Relaxed crystal structures

K3CoF6 (P21/c), no spin, relaxed in r2SCAN+U:
{"group": "P2_1/c", "cell": {"a": 5.992, "b": 6.091, "c": 10.369, "beta": 124.71}, "sites": [["K", "2a", 0, 0, 0], ["K", "4e", 0.2618, 0.0432, 0.7512], ["Co", "2d", 0.5, 0, 0.5], ["F", "4e", 0.2167, 0.0227, 0.2908], ["F", "4e", 0.2875, 0.6728, 0.0363], ["F", "4e", 0.3767, 0.251, 0.0435]]}

K2Co2F9 (P3m1), relaxed in r2SCAN+U:
{"group": "P3m1", "cell": {"a": 5.511, "c": 7.081}, "sites": [["K", "1a", 0, 0, 0], ["K", "1b", "1/3", "2/3", 0.2951], ["Co", "1a", 0, 0, 0.4796], ["Co", "1b", "1/3", "2/3", 0.7979], ["F", "3d", 0.1743, 0.8257, 0.6505], ["F", "3d", 0.4833, 0.5167, 0.9422], ["F", "3d", 0.8403, 0.1597, 0.3406]]}

K2CoF6 (Fm-3m), relaxed in HSE06:
{"group": "Fm-3m", "cell": {"a": 8.233}, "sites": [["Co", "4a", 0, 0, 0], ["K", "8c", 0.25, 0.25, 0.25], ["F", "24e", 0.2158, 0, 0]]}

CoF3 (C2/c), relaxed in HSE06:
{"group": "C2/c", "cell": {"a": 9.004, "b": 5.23, "c": 5.307, "beta": 123.89}, "sites": [["Co", "4c", 0.25, 0.25, 0], ["F", "4e", 0, 0.6695, 0.25], ["F", "8f", 0.2103, 0.0419, 0.2371]]}

KCo2F6 (P312), relaxed in r2SCAN+U:
{"group": "P312", "cell": {"a": 5.328, "c": 5.612}, "sites": [["K", "1a", 0, 0, 0], ["Co", "1d", "1/3", "2/3", 0.5], ["Co", "1f", "2/3", "1/3", 0.5], ["F", "6l", 0.3798, 0.3647, 0.3129]]}
